Relaxed structures from a DFT study of (2,4-dimethylpentadienyl)(ethylcyclopentadienyl)ruthenium adsorbed on bare RuO2(110)

They can include metastable forms and reference structures, such as a clean host or a free molecule. Learned potentials proposed many of the starting structures, and made any amorphous part.

A slab (C14H20O72Ru37, net moment 10.1 μB), relaxed in r2SCAN+rVV10 with the first 36 atoms held:
143
Lattice="11.253 0 0 -4.1649 10.4539 0 0 0 33" pbc="T T F"
O 0 0 5
O 8.683 1.742 5
O 6.114 3.484 5
O 3.544 5.227 5
O 0.975 6.969 5
O -1.594 8.711 5
O 2.367 0.725 6.229
Ru 4.341 0.871 6.229
Ru 9.967 0.871 6.229
O 6.316 1.017 6.229
O -0.202 2.467 6.229
Ru 1.772 2.613 6.229
Ru 7.398 2.613 6.229
O 3.747 2.759 6.229
O 8.481 4.21 6.229
Ru -0.797 4.356 6.229
Ru 4.829 4.356 6.229
O 1.177 4.501 6.229
O 5.911 5.952 6.229
Ru 2.26 6.098 6.229
Ru 7.886 6.098 6.229
O -1.392 6.244 6.229
O 3.342 7.694 6.229
Ru -0.31 7.84 6.229
Ru 5.316 7.84 6.229
O 7.29 7.986 6.229
O 0.773 9.436 6.229
Ru -2.879 9.582 6.229
Ru 2.747 9.582 6.229
O 4.721 9.728 6.229
O 0 0 7.457
O 8.683 1.742 7.457
O 6.114 3.484 7.457
O 3.544 5.227 7.457
O 0.975 6.969 7.457
O -1.594 8.711 7.457
O 4.336 0.866 8.101
O 1.766 2.608 8.106
O -0.798 4.346 8.107
O 7.882 6.091 8.1
O 5.311 7.834 8.099
O 2.744 9.575 8.099
Ru 3.04 1.746 9.335
Ru 0.493 3.474 9.343
Ru -2.078 5.218 9.327
Ru 6.597 6.963 9.319
Ru 4.027 8.706 9.325
Ru 1.458 10.449 9.317
O 1.97 0.141 9.385
O 6.705 1.59 9.367
Ru 8.679 1.736 9.414
O -0.597 1.882 9.392
O 4.136 3.334 9.37
Ru 6.11 3.477 9.413
O 8.086 3.624 9.384
O 1.568 5.075 9.376
Ru 3.541 5.22 9.417
O 5.516 5.366 9.383
O -1.003 6.819 9.369
Ru 0.97 6.963 9.416
O 2.945 7.109 9.389
O 7.68 8.557 9.368
Ru -1.599 8.705 9.414
O 0.375 8.852 9.383
O 5.11 10.301 9.376
Ru 7.085 10.444 9.415
O 4.338 0.875 10.551
O 1.794 2.616 10.587
O -0.798 4.374 10.572
O 7.888 6.096 10.554
O 5.315 7.836 10.564
O 2.743 9.58 10.563
O 8.653 1.717 11.341
O 6.095 3.458 11.343
O 3.539 5.203 11.345
O 0.954 6.952 11.344
O -1.611 8.687 11.345
O 7.077 10.407 11.343
Ru 4.332 0.854 12.398
Ru -0.806 4.338 12.448
Ru 7.874 6.083 12.404
Ru 5.304 7.822 12.414
Ru 2.733 9.565 12.414
O -0.206 2.442 12.492
Ru 1.76 2.592 12.545
O 2.381 0.709 12.577
Ru 9.953 0.846 12.623
O 6.29 0.982 12.641
O 8.47 4.217 12.565
O 1.159 4.471 12.612
O 5.916 5.953 12.6
Ru 2.244 6.077 12.644
O -1.423 6.213 12.631
O 3.342 7.695 12.6
O 7.267 7.948 12.644
O 0.77 9.441 12.602
O 4.694 9.688 12.631
Ru 7.386 2.603 12.664
O 3.736 2.718 12.661
Ru 4.825 4.336 12.656
Ru -0.326 7.825 12.662
Ru -2.882 9.562 12.664
O 8.675 1.736 13.773
O 6.124 3.487 13.8
O 3.552 5.23 13.768
O 0.97 6.977 13.777
O -1.599 8.699 13.804
O 7.085 10.44 13.773
H -0.672 3.313 14.221
H 0.573 2.107 14.682
C 1.665 2.371 14.754
H 2.238 1.469 14.967
C -0.94 4.046 14.982
H 9.248 4.194 15.113
H 4.203 3.266 15.329
C 2.089 3.482 15.569
H -0.716 6.929 15.636
C -0.055 4.911 15.665
C 1.332 4.647 15.863
C 3.478 3.383 16.137
C -0.643 6.109 16.355
H 8.987 1.305 16.548
Ru 0.152 2.865 16.489
H 1.843 5.374 16.486
H 3.752 4.272 16.704
H -1.65 5.893 16.717
H -4.113 10.438 16.73
H 3.56 2.505 16.784
C 9.813 1.57 17.192
H -0.026 6.441 17.191
C -0.21 0.864 17.302
C 9.918 2.739 18.017
C 0.649 1.571 18.195
H 9.151 3.488 18.155
H 1.651 1.278 18.465
C -0.042 2.747 18.646
H 2.306 4.255 18.712
H -0.071 4.699 19.453
C 0.427 3.747 19.654
C 1.937 3.94 19.688
H 2.452 3.016 19.956
H 2.214 4.696 20.423
H 0.077 3.424 20.643

A slab (C14H20O72Ru37, net moment 10.1 μB), relaxed in r2SCAN+rVV10 with the first 36 atoms held:
143
Lattice="11.253 0 0 -4.1649 10.4539 0 0 0 33" pbc="T T F"
O 0 0 5
O 8.683 1.742 5
O 6.114 3.484 5
O 3.544 5.227 5
O 0.975 6.969 5
O -1.594 8.711 5
O 2.367 0.725 6.229
Ru 4.341 0.871 6.229
Ru 9.967 0.871 6.229
O 6.316 1.017 6.229
O -0.202 2.467 6.229
Ru 1.772 2.613 6.229
Ru 7.398 2.613 6.229
O 3.747 2.759 6.229
O 8.481 4.21 6.229
Ru -0.797 4.356 6.229
Ru 4.829 4.356 6.229
O 1.177 4.501 6.229
O 5.911 5.952 6.229
Ru 2.26 6.098 6.229
Ru 7.886 6.098 6.229
O -1.392 6.244 6.229
O 3.342 7.694 6.229
Ru -0.31 7.84 6.229
Ru 5.316 7.84 6.229
O 7.29 7.986 6.229
O 0.773 9.436 6.229
Ru -2.879 9.582 6.229
Ru 2.747 9.582 6.229
O 4.721 9.728 6.229
O 0 0 7.457
O 8.683 1.742 7.457
O 6.114 3.484 7.457
O 3.544 5.227 7.457
O 0.975 6.969 7.457
O -1.594 8.711 7.457
O 4.346 0.877 8.1
O 1.775 2.62 8.099
O -0.793 4.361 8.099
O 7.888 6.105 8.101
O 5.318 7.848 8.106
O 2.755 9.586 8.107
Ru 3.06 1.747 9.319
Ru 0.49 3.49 9.325
Ru -2.08 5.232 9.317
Ru 6.59 6.983 9.335
Ru 4.043 8.709 9.343
Ru 1.471 10.453 9.327
Ru 0.007 0.006 9.415
O 1.98 0.151 9.368
O 6.713 1.601 9.384
Ru 8.687 1.749 9.414
O -0.591 1.894 9.377
O 4.144 3.343 9.383
Ru 6.118 3.49 9.413
O 8.092 3.636 9.368
O 1.573 5.086 9.388
Ru 3.549 5.231 9.417
O 5.521 5.377 9.37
O -0.997 6.829 9.383
Ru 0.978 6.975 9.416
O 2.953 7.118 9.376
O 7.686 8.571 9.384
Ru -1.591 8.717 9.413
O 0.381 8.861 9.37
O 5.119 10.311 9.392
O 4.343 0.869 10.554
O 1.774 2.616 10.564
O -0.797 4.359 10.563
O 7.88 6.099 10.551
O 5.321 7.818 10.587
O 2.729 9.576 10.572
O 0.038 0.026 11.343
O 8.694 1.779 11.341
O 6.131 3.511 11.344
O 3.563 5.24 11.345
O 0.982 6.994 11.344
O -1.58 8.734 11.344
Ru 4.349 0.886 12.404
Ru 1.784 2.631 12.414
Ru -0.789 4.374 12.414
Ru 7.895 6.113 12.399
Ru 2.758 9.596 12.449
Ru 5.328 7.859 12.546
O 4.741 9.741 12.494
O 2.393 0.76 12.644
Ru 9.984 0.893 12.622
O 6.303 1.024 12.565
O -0.177 2.506 12.631
O 3.746 2.754 12.6
O 8.502 4.246 12.642
O 1.175 4.5 12.6
Ru 2.271 6.118 12.643
O -1.4 6.244 12.601
O 3.361 7.721 12.613
O 7.308 7.978 12.579
O 0.787 9.475 12.631
Ru 7.402 2.628 12.665
Ru 4.844 4.366 12.657
O 5.943 5.976 12.662
Ru -0.304 7.859 12.661
Ru -2.864 9.591 12.664
O 0.011 0.008 13.774
O 8.684 1.75 13.773
O 6.113 3.473 13.802
O 3.542 5.217 13.769
O 0.964 6.967 13.775
O -1.587 8.718 13.804
H 3.767 9.872 14.229
H 5.338 9.139 14.685
C 5.495 8.023 14.75
H 6.545 7.829 14.968
C 2.974 9.837 14.976
H 6.6 0.314 15.108
H 5.483 5.279 15.395
C 4.62 7.228 15.577
H 0.375 8.577 15.594
C 2.495 8.69 15.647
C 3.254 7.499 15.853
C 5.224 5.991 16.181
C 1.158 8.793 16.325
H 10.863 0.627 16.436
H 2.763 6.757 16.474
Ru 4.481 9.243 16.486
H 6.145 6.244 16.712
H 0.993 9.804 16.701
H 4.537 5.499 16.87
H 8.449 1.633 16.987
C 10.154 0.215 17.141
H 1.061 8.086 17.149
C 8.872 0.745 17.434
H 7.002 8.795 17.854
C 6.132 9.436 17.866
C 4.041 10.295 18.322
C 4.932 9.203 18.613
H 3.045 10.425 18.719
H 2.819 7.376 18.774
H 5.295 7.216 19.235
C 4.706 8.074 19.567
C 3.246 7.674 19.733
H 2.647 8.497 20.125
H 3.152 6.837 20.426
H 5.116 8.366 20.542

A slab (C14H20O72Ru37, net moment 9.2 μB), relaxed in r2SCAN+rVV10 with the first 36 atoms held:
143
Lattice="11.253 0 0 -4.1649 10.4539 0 0 0 33" pbc="T T F"
O 0 0 5
O 8.683 1.742 5
O 6.114 3.484 5
O 3.544 5.227 5
O 0.975 6.969 5
O -1.594 8.711 5
O 2.367 0.725 6.229
Ru 4.341 0.871 6.229
Ru 9.967 0.871 6.229
O 6.316 1.017 6.229
O -0.202 2.467 6.229
Ru 1.772 2.613 6.229
Ru 7.398 2.613 6.229
O 3.747 2.759 6.229
O 8.481 4.21 6.229
Ru -0.797 4.356 6.229
Ru 4.829 4.356 6.229
O 1.177 4.501 6.229
O 5.911 5.952 6.229
Ru 2.26 6.098 6.229
Ru 7.886 6.098 6.229
O -1.392 6.244 6.229
O 3.342 7.694 6.229
Ru -0.31 7.84 6.229
Ru 5.316 7.84 6.229
O 7.29 7.986 6.229
O 0.773 9.436 6.229
Ru -2.879 9.582 6.229
Ru 2.747 9.582 6.229
O 4.721 9.728 6.229
O 0 0 7.457
O 8.683 1.742 7.457
O 6.114 3.484 7.457
O 3.544 5.227 7.457
O 0.975 6.969 7.457
O -1.594 8.711 7.457
O 4.345 0.874 8.102
O 1.779 2.613 8.1
O -0.79 4.361 8.1
O 7.89 6.104 8.099
O 5.318 7.851 8.1
O 2.746 9.589 8.1
Ru 5.628 0.003 9.331
Ru 3.061 1.744 9.33
Ru 0.494 3.483 9.32
Ru -2.082 5.234 9.323
Ru 6.606 6.972 9.323
Ru 4.03 8.718 9.321
Ru 0.004 0.005 9.41
O 1.977 0.149 9.385
O 6.712 1.601 9.391
Ru 8.687 1.747 9.418
O -0.593 1.892 9.371
O 4.144 3.342 9.39
Ru 6.118 3.489 9.422
O 8.091 3.634 9.374
O 1.575 5.082 9.381
Ru 3.549 5.231 9.418
O 5.522 5.376 9.373
O -0.995 6.828 9.394
Ru 0.982 6.971 9.406
O 2.955 7.118 9.366
O 7.688 8.57 9.394
Ru -1.591 8.717 9.435
O 0.384 8.86 9.386
O 5.115 10.313 9.386
O -0.794 4.349 10.544
O 5.311 7.84 10.547
O 4.341 0.868 10.571
O 1.774 2.609 10.573
O 7.876 6.093 10.551
O 2.744 9.583 10.575
O 8.696 1.76 11.349
O 3.558 5.245 11.349
O 1.039 6.976 11.341
O -0.007 0.053 11.352
O 6.129 3.504 11.359
O -1.58 8.737 11.365
Ru 4.357 0.892 12.424
Ru 1.792 2.621 12.427
Ru -0.766 4.361 12.393
Ru 7.907 6.126 12.417
Ru 5.315 7.868 12.397
Ru 2.753 9.602 12.428
O -1.345 6.237 12.491
O 7.272 8.019 12.509
O 6.315 1.023 12.623
O 3.754 2.759 12.622
O 8.527 4.245 12.596
O 1.189 4.488 12.624
O 5.929 6.005 12.595
Ru -0.238 7.809 12.567
Ru -2.938 9.627 12.587
O 4.71 9.734 12.63
O 2.385 0.738 12.669
Ru 9.964 0.899 12.71
O -0.173 2.502 12.658
Ru 7.425 2.637 12.65
Ru 4.842 4.388 12.651
Ru 2.285 6.104 12.707
O 3.365 7.732 12.662
O 0.783 9.458 12.661
O 11.195 0.038 13.843
O 8.703 1.763 13.836
O 6.149 3.536 13.777
O 3.552 5.246 13.832
O 1.017 6.924 13.838
O -1.645 8.582 13.89
H -2.485 6.699 14.245
H 7.761 5.228 14.82
C 8.016 6.28 14.919
H 5.011 6.771 15.128
C -1.453 8.643 15.23
H -1.074 7.496 15.546
H -0.527 9.166 15.506
C 7.071 7.109 15.572
H 9.731 3.756 15.773
C 5.728 6.548 15.929
H 5.754 5.46 15.978
C 7.401 8.411 16.051
C -2.586 9.042 16.098
H 1.516 0.696 16.196
H 7.998 2.091 16.172
H 7.24 3.66 16.255
Ru -2.282 6.975 16.73
H 6.633 8.883 16.657
C 7.964 3.012 16.752
C 9.352 3.634 16.792
H 5.337 6.96 16.86
C -2.443 10.314 16.874
H 0.262 5.605 17.052
H 10.049 2.939 17.277
H -1.427 10.432 17.253
C -1.806 4.936 17.53
C -0.66 5.778 17.59
H -3.144 10.365 17.706
H 7.598 2.79 17.758
C 8.425 5.575 18.308
H 7.422 5.2 18.443
C -0.94 6.903 18.441
H -0.245 7.685 18.706
C -2.289 6.773 18.887
H -2.811 7.446 19.55

A slab (C14H20O72Ru37, net moment 10.2 μB), relaxed in r2SCAN+rVV10 with the first 36 atoms held:
143
Lattice="11.253 0 0 -4.1649 10.4539 0 0 0 33" pbc="T T F"
O 0 0 5
O 8.683 1.742 5
O 6.114 3.484 5
O 3.544 5.227 5
O 0.975 6.969 5
O -1.594 8.711 5
O 2.367 0.725 6.229
Ru 4.341 0.871 6.229
Ru 9.967 0.871 6.229
O 6.316 1.017 6.229
O -0.202 2.467 6.229
Ru 1.772 2.613 6.229
Ru 7.398 2.613 6.229
O 3.747 2.759 6.229
O 8.481 4.21 6.229
Ru -0.797 4.356 6.229
Ru 4.829 4.356 6.229
O 1.177 4.501 6.229
O 5.911 5.952 6.229
Ru 2.26 6.098 6.229
Ru 7.886 6.098 6.229
O -1.392 6.244 6.229
O 3.342 7.694 6.229
Ru -0.31 7.84 6.229
Ru 5.316 7.84 6.229
O 7.29 7.986 6.229
O 0.773 9.436 6.229
Ru -2.879 9.582 6.229
Ru 2.747 9.582 6.229
O 4.721 9.728 6.229
O 0 0 7.457
O 8.683 1.742 7.457
O 6.114 3.484 7.457
O 3.544 5.227 7.457
O 0.975 6.969 7.457
O -1.594 8.711 7.457
O 4.343 0.87 8.108
O 1.775 2.612 8.102
O -0.797 4.356 8.099
O 7.888 6.098 8.1
O 5.317 7.84 8.1
O 2.743 9.585 8.106
Ru 5.622 0.001 9.344
Ru 3.065 1.737 9.335
Ru 0.488 3.484 9.32
Ru -2.081 5.226 9.326
Ru 6.602 6.967 9.321
Ru 4.028 8.714 9.324
Ru 0 0 9.412
O 1.975 0.145 9.379
O 6.709 1.596 9.385
Ru 8.685 1.742 9.415
O -0.595 1.888 9.375
O 4.14 3.338 9.38
Ru 6.114 3.485 9.415
O 8.089 3.63 9.38
O 1.57 5.08 9.375
Ru 3.544 5.227 9.414
O 5.519 5.372 9.375
O -0.999 6.823 9.383
Ru 0.976 6.967 9.415
O 2.95 7.114 9.374
O 7.682 8.565 9.377
Ru -1.597 8.711 9.415
O 0.378 8.856 9.386
O 5.114 10.308 9.376
O 4.339 0.879 10.591
O 1.772 2.613 10.556
O -0.797 4.354 10.566
O 7.886 6.096 10.566
O 5.314 7.836 10.555
O 2.749 9.572 10.566
O 0 0.006 11.341
O 8.694 1.743 11.342
O 6.116 3.499 11.34
O 3.542 5.229 11.343
O 0.985 6.956 11.342
O -1.608 8.71 11.34
Ru 1.77 2.616 12.405
Ru -0.796 4.355 12.417
Ru 7.887 6.094 12.417
Ru 5.32 7.837 12.405
Ru 2.748 9.588 12.435
Ru 4.34 0.867 12.496
O 6.302 1.01 12.542
O 0.783 9.441 12.54
O 2.361 0.75 12.606
O -0.19 2.487 12.631
Ru 7.395 2.607 12.641
O 3.726 2.748 12.594
O 8.497 4.224 12.626
O 1.167 4.483 12.625
O 5.924 5.969 12.623
O -1.403 6.226 12.614
O 3.366 7.71 12.619
Ru -0.304 7.838 12.624
O 7.277 7.965 12.615
O 4.726 9.704 12.58
Ru 9.968 0.867 12.666
Ru 4.822 4.354 12.658
Ru 2.27 6.097 12.673
Ru -2.892 9.59 12.653
O 8.67 1.715 13.781
O 6.111 3.485 13.761
O 3.545 5.225 13.798
O 0.985 6.972 13.775
O -1.603 8.713 13.759
O 7.078 10.448 13.792
H 3.119 10.195 14.307
H -0.46 10.19 14.569
H 1.9 8.899 14.775
C 4.315 0.577 14.909
C 2.452 9.782 15.113
H 2.777 2.2 15.281
C 5.666 0.429 15.443
C 3.764 1.803 15.467
H -1.181 7.923 15.833
H 4.108 8.602 15.833
C 5.945 1.603 16.2
C 4.789 2.43 16.209
C 3.441 9.384 16.202
H 4.054 10.23 16.513
H 0.33 7.434 16.615
H -2.459 9.761 16.592
H 6.886 1.837 16.675
H 4.702 3.382 16.711
C -0.698 7.754 16.796
Ru 4.227 0.461 17.108
H 2.904 8.998 17.069
H -1.228 6.934 17.292
C -1.828 9.941 17.46
C -0.777 8.99 17.65
H -2.358 10.372 18.297
H 1.115 8.522 18.525
C 0.316 9.259 18.526
C 3.845 1.134 19.114
C 4.778 0.053 19.152
H 2.729 10.052 19.268
H 2.812 1 19.4
H 4.25 2.101 19.401
H 6.471 1.282 19.621
C 6.15 0.246 19.735
H 6.133 0.027 20.807

The free adsorbate (C14H20Ru), relaxed in r2SCAN+rVV10:
35
C14H20Ru
Ru -0.418 -0.582 -0.571
C -1.958 -0.888 0.938
C -0.737 -0.665 1.648
C -0.494 0.427 2.642
C 0.959 0.874 2.739
C 0.156 -1.719 1.286
C -0.507 -2.577 0.367
C -1.825 -2.078 0.146
H -2.842 -0.27 1.008
H -1.131 1.279 2.386
H -0.833 0.084 3.628
H 1.322 1.208 1.765
H 1.604 0.06 3.073
H 1.069 1.693 3.45
H 1.171 -1.838 1.634
H -0.08 -3.451 -0.101
H -2.585 -2.529 -0.471
C -1.508 0.617 -1.992
C -0.565 1.439 -1.302
C -1.023 2.613 -0.48
C 0.817 1.088 -1.252
C 1.385 -0.153 -1.674
C 2.775 -0.485 -1.2
C 0.614 -1.112 -2.398
H -2.551 0.837 -1.774
H -1.345 0.312 -3.016
H -2.025 2.435 -0.088
H -1.074 3.512 -1.102
H -0.352 2.818 0.357
H 1.448 1.714 -0.627
H 3.027 0.031 -0.272
H 3.511 -0.201 -1.959
H 2.874 -1.559 -1.039
H 0.055 -0.837 -3.281
H 1.064 -2.099 -2.468

A slab (C14H20O72Ru37, net moment 5.5 μB), relaxed in rev-vdW-DF2 with the first 36 atoms held:
143
Lattice="11.316 0 0 -4.1882 10.5124 0 0 0 33.1848" pbc="T T F"
O 0 0 5.028
O 8.732 1.752 5.028
O 6.148 3.503 5.028
O 3.564 5.256 5.028
O 0.981 7.008 5.028
O -1.603 8.76 5.028
O 2.38 0.729 6.264
Ru 4.365 0.876 6.264
Ru 10.023 0.876 6.264
O 6.351 1.023 6.264
O -0.203 2.481 6.264
Ru 1.782 2.628 6.264
Ru 7.439 2.628 6.264
O 3.768 2.775 6.264
O 8.528 4.234 6.264
Ru -0.802 4.38 6.264
Ru 4.856 4.38 6.264
O 1.184 4.526 6.264
O 5.944 5.985 6.264
Ru 2.273 6.132 6.264
Ru 7.93 6.132 6.264
O -1.4 6.279 6.264
O 3.361 7.737 6.264
Ru -0.312 7.884 6.264
Ru 5.346 7.884 6.264
O 7.331 8.031 6.264
O 0.777 9.489 6.264
Ru -2.895 9.636 6.264
Ru 2.762 9.636 6.264
O 4.747 9.783 6.264
O 0 0 7.499
O 8.732 1.752 7.499
O 6.148 3.503 7.499
O 3.564 5.256 7.499
O 0.981 7.008 7.499
O -1.603 8.76 7.499
O 4.36 0.87 8.158
O 1.775 2.622 8.162
O -0.802 4.371 8.163
O 7.926 6.125 8.157
O 5.341 7.878 8.156
O 2.758 9.629 8.156
O 1.976 0.135 9.436
O 6.748 1.606 9.419
Ru 3.059 1.756 9.381
O -0.605 1.886 9.441
O 4.164 3.36 9.42
Ru 0.495 3.494 9.385
O 8.127 3.638 9.435
O 1.582 5.111 9.423
Ru -2.091 5.249 9.373
O 5.541 5.389 9.435
O -1.004 6.865 9.42
Ru 6.634 7.003 9.368
O 2.956 7.141 9.438
O 7.728 8.614 9.419
Ru 4.05 8.755 9.373
O 0.372 8.894 9.435
O 5.144 10.368 9.425
Ru 1.466 10.508 9.367
Ru 8.728 1.746 9.456
Ru 6.144 3.497 9.455
Ru 3.561 5.25 9.457
Ru 0.976 7.002 9.456
Ru -1.608 8.755 9.457
Ru 7.125 10.504 9.456
O 4.361 0.879 10.589
O 1.801 2.631 10.619
O -0.804 4.397 10.606
O 7.931 6.13 10.591
O 5.343 7.879 10.598
O 2.759 9.632 10.599
O 8.704 1.726 11.389
O 6.128 3.476 11.39
O 3.551 5.229 11.39
O 0.961 6.983 11.389
O -1.619 8.735 11.393
O 7.116 10.469 11.389
Ru 4.351 0.851 12.464
O -0.209 2.45 12.529
Ru -0.813 4.352 12.507
Ru 7.916 6.108 12.467
Ru 5.33 7.857 12.473
Ru 2.744 9.611 12.474
O 2.389 0.718 12.603
O 6.319 0.978 12.648
Ru 1.764 2.6 12.597
O 8.521 4.234 12.591
O 1.158 4.482 12.646
O 5.949 5.984 12.611
O -1.436 6.237 12.647
O 3.361 7.736 12.614
O 7.299 7.983 12.646
O 0.771 9.49 12.612
O 4.716 9.733 12.635
Ru 10.006 0.844 12.668
Ru 7.425 2.608 12.698
O 3.744 2.721 12.674
Ru 4.847 4.35 12.69
Ru 2.249 6.103 12.684
Ru -0.331 7.858 12.694
Ru -2.907 9.613 12.697
O 8.723 1.731 13.802
O 6.155 3.505 13.823
O 3.564 5.255 13.784
O 0.983 7.011 13.804
O -1.614 8.742 13.816
O 7.116 10.497 13.807
H -0.679 3.347 14.269
H 0.559 2.136 14.722
C 1.662 2.374 14.819
H 2.218 1.451 15.033
C -0.936 4.084 15.045
H 9.309 4.242 15.185
H 4.237 3.409 15.427
C 2.099 3.478 15.643
C -0.037 4.941 15.735
H -0.651 6.987 15.721
C 1.352 4.658 15.935
C 3.484 3.361 16.229
C -0.613 6.148 16.433
H 9.1 1.225 16.556
Ru 0.148 2.888 16.557
H 1.872 5.383 16.568
H 3.604 2.393 16.738
H -1.639 5.951 16.774
H 3.699 4.169 16.94
H -4.029 10.507 16.869
C 9.896 1.541 17.227
H -0.001 6.454 17.293
C -0.162 0.886 17.407
C 9.92 2.733 18.034
H 9.111 3.457 18.126
C 0.63 1.648 18.323
H 1.639 1.4 18.643
C -0.127 2.808 18.719
H 2.147 4.467 18.87
H -0.292 4.775 19.505
C 0.252 3.844 19.736
C 1.75 4.123 19.835
H 2.31 3.222 20.126
H 1.952 4.896 20.589
H -0.125 3.51 20.72

A slab (C14H20O72Ru37, net moment 7.9 μB), relaxed in vdW-DF2 with the first 36 atoms held:
143
Lattice="11.6063 0 0 -4.2956 10.7821 0 0 0 34.0362" pbc="T T F"
O 0 0 5.157
O 8.956 1.797 5.157
O 6.306 3.593 5.157
O 3.655 5.391 5.157
O 1.006 7.188 5.157
O -1.644 8.985 5.157
O 2.441 0.748 6.425
Ru 4.477 0.898 6.425
Ru 10.28 0.898 6.425
O 6.514 1.049 6.425
O -0.208 2.545 6.425
Ru 1.828 2.695 6.425
Ru 7.63 2.695 6.425
O 3.865 2.846 6.425
O 8.747 4.342 6.425
Ru -0.822 4.493 6.425
Ru 4.981 4.493 6.425
O 1.214 4.642 6.425
O 6.097 6.139 6.425
Ru 2.331 6.29 6.425
Ru 8.134 6.29 6.425
O -1.436 6.44 6.425
O 3.447 7.936 6.425
Ru -0.32 8.086 6.425
Ru 5.483 8.086 6.425
O 7.519 8.237 6.425
O 0.797 9.732 6.425
Ru -2.969 9.883 6.425
Ru 2.833 9.883 6.425
O 4.869 10.034 6.425
O 0 0 7.691
O 8.956 1.797 7.691
O 6.306 3.593 7.691
O 3.655 5.391 7.691
O 1.006 7.188 7.691
O -1.644 8.985 7.691
O 4.473 0.895 8.369
O 1.823 2.692 8.374
O -0.821 4.486 8.373
O 8.131 6.285 8.367
O 5.479 8.083 8.366
O 2.831 9.88 8.366
Ru 3.138 1.803 9.632
Ru 0.511 3.584 9.633
Ru -2.144 5.386 9.617
Ru 6.805 7.185 9.615
Ru 4.155 8.982 9.619
Ru 1.504 10.78 9.612
O 2.03 0.144 9.677
O 6.92 1.647 9.664
Ru 8.953 1.794 9.7
O -0.617 1.939 9.682
O 4.269 3.446 9.668
Ru 6.303 3.589 9.699
O 8.338 3.737 9.674
O 1.622 5.241 9.672
Ru 3.654 5.387 9.7
O 5.687 5.533 9.675
O -1.031 7.039 9.666
Ru 1.002 7.185 9.7
O 3.035 7.33 9.678
O 7.926 8.834 9.665
Ru -1.648 8.982 9.699
O 0.386 9.129 9.675
O 5.275 10.633 9.671
Ru 7.309 10.776 9.7
O 4.474 0.903 10.876
O 1.846 2.698 10.909
O -0.824 4.504 10.885
O 8.134 6.289 10.878
O 5.481 8.084 10.882
O 2.83 9.882 10.884
O 8.935 1.784 11.678
O 6.295 3.577 11.68
O 3.65 5.375 11.679
O 0.991 7.177 11.68
O -1.654 8.971 11.681
O 7.305 10.755 11.679
Ru 4.471 0.887 12.79
Ru -0.829 4.481 12.813
Ru 8.126 6.279 12.796
Ru 5.474 8.074 12.8
Ru 2.823 9.872 12.802
O -0.212 2.537 12.889
Ru 1.818 2.679 12.928
O 2.463 0.746 12.959
Ru 10.269 0.884 12.998
O 6.487 1.014 12.99
Ru 7.622 2.688 13.044
O 3.85 2.803 13.013
O 8.748 4.359 12.951
Ru 4.979 4.478 13.026
O 1.192 4.612 12.977
O 6.109 6.152 12.961
Ru 2.317 6.275 13.014
O -1.466 6.411 12.983
O 3.454 7.948 12.96
Ru -0.332 8.078 13.038
O 7.495 8.198 12.985
O 0.801 9.75 12.966
Ru -2.971 9.869 13.036
O 4.845 9.999 12.971
O 3.66 5.392 14.142
O 7.307 10.77 14.148
O 8.947 1.792 14.159
O 6.314 3.598 14.186
O 1.001 7.197 14.159
O -1.651 8.97 14.189
H -0.707 3.526 14.822
H 0.601 2.256 15.115
C 1.664 2.414 15.31
H 2.201 1.482 15.459
C -0.906 4.178 15.661
H 4.295 3.523 15.819
H 9.648 4.393 15.808
C 2.152 3.517 16.098
C 0.046 5.031 16.284
H -0.452 7.114 16.265
C 1.44 4.717 16.419
C 3.574 3.387 16.627
H 3.734 2.391 17.049
H 2.009 5.438 16.994
C -0.458 6.287 16.98
Ru 0.211 2.96 17.209
H -1.484 6.153 17.33
H 3.786 4.131 17.396
H 9.493 1.163 17.452
H 0.316 0.044 17.774
H 0.172 6.564 17.828
C 10.296 1.556 18.054
C -0.021 0.957 18.242
C 10.292 2.792 18.793
H 9.463 3.479 18.87
C 0.757 1.796 19.101
H 1.77 1.602 19.417
C -0.033 2.951 19.447
H 2.146 4.798 19.456
H -0.279 4.941 20.167
C 0.324 4.06 20.409
C 1.817 4.446 20.435
H 2.444 3.596 20.715
H 1.992 5.24 21.163
H 0.019 3.749 21.417
